Relaxed surfaces of InPtPdNa2 (P2/m)

Miller indices refer to the conventional cell with roughly a = 8.0 Å, b = 4.6 Å, c = 5.9 Å, beta = 90.1°. A slab's termination, or an adsorbate's site, needn't be the most stable one. Unless it was free, the lattice is the bulk crystal's, which may come from another functional.

A (001) slab (4 In, 8 Na, 4 Pd and 4 Pt atoms), relaxed in RPBE:
20
Lattice="4.7176 0 0 0 8.1293 0 0 0 25.6122" pbc="T T F"
Na 0 2.823 7.427
Na 2.359 6.637 7.49
Pd 2.359 1.338 9.096
Pt 0 5.401 9.245
In 0 8.121 9.699
In 2.359 4.043 9.776
Pt 0 2.686 10.276
Pd 2.359 6.774 10.319
Na 2.359 1.334 11.932
Na 0 5.416 12.093
Na 0 2.673 13.519
Na 2.359 6.755 13.68
Pd 2.359 1.316 15.294
Pt 0 5.403 15.336
In 2.359 4.046 15.836
In 0 8.098 15.913
Pt 0 2.688 16.367
Pd 2.359 6.751 16.516
Na 2.359 1.452 18.122
Na 0 5.267 18.185

A (001) slab with O added as an adsorbate (8 In, 16 Na, 1 O, 8 Pd and 8 Pt atoms), relaxed in RPBE with the first 24 atoms held:
41
Lattice="4.7176 8.1293 0 -4.7176 8.1293 0 0 0 25.6122" pbc="T T F"
Na 0 2.823 6.177
Na -2.359 6.637 6.24
Na 2.359 6.637 6.24
Na 0 10.952 6.177
Pd -2.359 9.467 7.846
Pd 2.359 9.467 7.846
Pt 0 5.401 7.995
Pt 0 13.531 7.995
In 0 8.121 8.449
In 0 16.25 8.449
In -2.359 12.172 8.526
In 2.359 12.172 8.526
Pt 0 2.686 9.026
Pt 0 10.815 9.026
Pd -2.359 6.774 9.069
Pd 2.359 6.774 9.069
Na -2.359 9.464 10.682
Na 2.359 9.464 10.682
Na 0 5.416 10.843
Na 0 13.545 10.843
Na 0 2.673 12.269
Na 0 10.803 12.269
Na -2.359 6.755 12.43
Na 2.359 6.755 12.43
Pt -0.036 5.385 13.998
Pd 2.359 9.37 14.045
Pt 0.036 13.515 13.998
Pd -2.359 9.459 14.27
In 2.359 4.119 14.574
In 2.359 12.156 14.606
In 0.004 8.054 14.672
In -0.004 16.184 14.672
Pt -0.039 2.65 15.04
Pt 0.039 10.779 15.04
Pd -2.359 6.709 15.234
Pd 2.359 6.812 15.406
O 2.359 4.855 16.711
Na 0.133 5.235 16.923
Na 2.359 9.603 16.869
Na -0.133 13.365 16.923
Na -2.359 10.597 17.08

A (001) slab with O added as an adsorbate (8 In, 16 Na, 1 O, 8 Pd and 8 Pt atoms), relaxed in RPBE with the first 24 atoms held:
41
Lattice="4.7176 8.1293 0 -4.7176 8.1293 0 0 0 25.6122" pbc="T T F"
Na 0 2.823 6.177
Na -2.359 6.637 6.24
Na 2.359 6.637 6.24
Na 0 10.952 6.177
Pd -2.359 9.467 7.846
Pd 2.359 9.467 7.846
Pt 0 5.401 7.995
Pt 0 13.531 7.995
In 0 8.121 8.449
In 0 16.25 8.449
In -2.359 12.172 8.526
In 2.359 12.172 8.526
Pt 0 2.686 9.026
Pt 0 10.815 9.026
Pd -2.359 6.774 9.069
Pd 2.359 6.774 9.069
Na -2.359 9.464 10.682
Na 2.359 9.464 10.682
Na 0 5.416 10.843
Na 0 13.545 10.843
Na 0 2.673 12.269
Na 0 10.803 12.269
Na -2.359 6.755 12.43
Na 2.359 6.755 12.43
Pd -2.379 9.437 14.035
Pt -0.022 13.537 14.016
Pt -0.019 5.41 14.061
Pd 2.415 9.419 14.072
In 2.328 12.178 14.476
In 0.007 8.124 14.574
In -2.344 12.151 14.589
In 0.034 16.189 14.926
Pt -0.014 2.715 15.068
Pt 0.01 10.812 15.096
Pd 2.319 6.73 15.208
Pd -2.182 6.667 15.373
O -3.622 7.455 16.761
Na 0.073 5.213 16.914
Na -2.489 9.43 16.946
Na 2.352 9.614 16.88
Na 0.069 13.559 16.957

A (001) slab with O added as an adsorbate (8 In, 16 Na, 1 O, 8 Pd and 8 Pt atoms), relaxed in RPBE with the first 24 atoms held:
41
Lattice="4.7176 8.1293 0 -4.7176 8.1293 0 0 0 25.6122" pbc="T T F"
Na 0 2.823 6.177
Na -2.359 6.637 6.24
Na 2.359 6.637 6.24
Na 0 10.952 6.177
Pd -2.359 9.467 7.846
Pd 2.359 9.467 7.846
Pt 0 5.401 7.995
Pt 0 13.531 7.995
In 0 8.121 8.449
In 0 16.25 8.449
In -2.359 12.172 8.526
In 2.359 12.172 8.526
Pt 0 2.686 9.026
Pt 0 10.815 9.026
Pd -2.359 6.774 9.069
Pd 2.359 6.774 9.069
Na -2.359 9.464 10.682
Na 2.359 9.464 10.682
Na 0 5.416 10.843
Na 0 13.545 10.843
Na 0 2.673 12.269
Na 0 10.803 12.269
Na -2.359 6.755 12.43
Na 2.359 6.755 12.43
Pt 0 5.391 14.088
Pd -2.353 9.438 14.138
Pd 2.353 9.438 14.138
Pt 0 13.544 14.072
In -2.338 4.027 14.63
In 2.338 4.027 14.63
In 0 16.251 14.744
In 0 8.066 14.839
Pt 0 10.87 15.011
Pt 0 2.69 15.107
Pd -2.434 6.698 15.199
Pd 2.434 6.698 15.199
Na 0 13.371 16.919
Na 0 5.675 17.046
O 0 7.937 17.034
Na -1.866 9.262 17.063
Na 1.866 9.262 17.063

A (001) slab with CO added as an adsorbate (1 C, 8 In, 16 Na, 1 O, 8 Pd and 8 Pt atoms), relaxed in RPBE with the first 24 atoms held:
42
Lattice="4.7176 8.1293 0 -4.7176 8.1293 0 0 0 25.6122" pbc="T T F"
Na 0 2.823 6.177
Na -2.359 6.637 6.24
Na 2.359 6.637 6.24
Na 0 10.952 6.177
Pd -2.359 9.467 7.846
Pd 2.359 9.467 7.846
Pt 0 5.401 7.995
Pt 0 13.531 7.995
In 0 8.121 8.449
In 0 16.25 8.449
In -2.359 12.172 8.526
In 2.359 12.172 8.526
Pt 0 2.686 9.026
Pt 0 10.815 9.026
Pd -2.359 6.774 9.069
Pd 2.359 6.774 9.069
Na -2.359 9.464 10.682
Na 2.359 9.464 10.682
Na 0 5.416 10.843
Na 0 13.545 10.843
Na 0 2.673 12.269
Na 0 10.803 12.269
Na -2.359 6.755 12.43
Na 2.359 6.755 12.43
Pd -2.405 9.475 14.05
Pt -0.004 5.351 14.086
Pd 2.397 9.476 14.054
Pt -0.005 13.529 14.076
In -2.358 12.175 14.549
In -0.004 8.092 14.558
In 2.348 12.177 14.552
In -0.004 16.222 14.575
Pt -0.005 10.805 15.064
Pd -2.359 6.753 15.201
Pd 2.349 6.752 15.201
Pt -0.009 2.681 15.52
Na -0.004 5.589 16.938
Na -2.101 9.423 16.882
Na 2.091 9.422 16.884
Na -0.006 13.414 16.907
C -0.006 2.601 17.362
O -0.011 2.527 18.554

A (001) slab with CO added as an adsorbate (1 C, 8 In, 16 Na, 1 O, 8 Pd and 8 Pt atoms), relaxed in RPBE with the first 24 atoms held:
42
Lattice="4.7176 8.1293 0 -4.7176 8.1293 0 0 0 25.6122" pbc="T T F"
Na 0 2.823 6.177
Na -2.359 6.637 6.24
Na 2.359 6.637 6.24
Na 0 10.952 6.177
Pd -2.359 9.467 7.846
Pd 2.359 9.467 7.846
Pt 0 5.401 7.995
Pt 0 13.531 7.995
In 0 8.121 8.449
In 0 16.25 8.449
In -2.359 12.172 8.526
In 2.359 12.172 8.526
Pt 0 2.686 9.026
Pt 0 10.815 9.026
Pd -2.359 6.774 9.069
Pd 2.359 6.774 9.069
Na -2.359 9.464 10.682
Na 2.359 9.464 10.682
Na 0 5.416 10.843
Na 0 13.545 10.843
Na 0 2.673 12.269
Na 0 10.803 12.269
Na -2.359 6.755 12.43
Na 2.359 6.755 12.43
Pd -2.356 9.439 14.013
Pt 0.02 5.412 14.077
Pd 2.361 9.412 14.106
Pt -0.021 13.543 14.086
In -2.358 12.161 14.463
In -0.003 8.099 14.607
In 2.36 12.176 14.578
In 0.009 16.232 14.612
Pt 0.008 2.692 15.073
Pt -0.005 10.819 15.073
Pd -2.356 6.744 15.216
Pd 2.369 6.763 15.596
Na -2.356 9.598 16.828
Na -0.067 5.21 16.921
Na 2.366 9.817 16.935
Na 0.081 13.335 16.928
C 2.356 7.034 17.471
O 2.365 7.656 18.49

A (001) slab (8 In, 16 Na, 8 Pd and 8 Pt atoms), relaxed in RPBE with the first 24 atoms held:
40
Lattice="4.7176 8.1293 0 -4.7176 8.1293 0 0 0 25.6122" pbc="T T F"
Na 0 2.823 6.177
Na -2.359 6.637 6.24
Na 2.359 6.637 6.24
Na 0 10.952 6.177
Pd -2.359 9.467 7.846
Pd 2.359 9.467 7.846
Pt 0 5.401 7.995
Pt 0 13.531 7.995
In 0 8.121 8.449
In 0 16.25 8.449
In -2.359 12.172 8.526
In 2.359 12.172 8.526
Pt 0 2.686 9.026
Pt 0 10.815 9.026
Pd -2.359 6.774 9.069
Pd 2.359 6.774 9.069
Na -2.359 9.464 10.682
Na 2.359 9.464 10.682
Na 0 5.416 10.843
Na 0 13.545 10.843
Na 0 2.673 12.269
Na 0 10.803 12.269
Na -2.359 6.755 12.43
Na 2.359 6.755 12.43
Pd -2.355 9.447 14.041
Pd 2.356 9.447 14.041
Pt 0 5.412 14.08
Pt 0 13.542 14.086
In -2.359 12.181 14.576
In 2.359 12.181 14.576
In 0 8.102 14.652
In 0 16.233 14.663
Pt 0 2.691 15.09
Pt 0 10.822 15.093
Pd -2.36 6.754 15.245
Pd 2.36 6.754 15.245
Na 0 5.278 16.917
Na -2.356 9.581 16.857
Na 2.356 9.581 16.857
Na 0 13.401 16.922
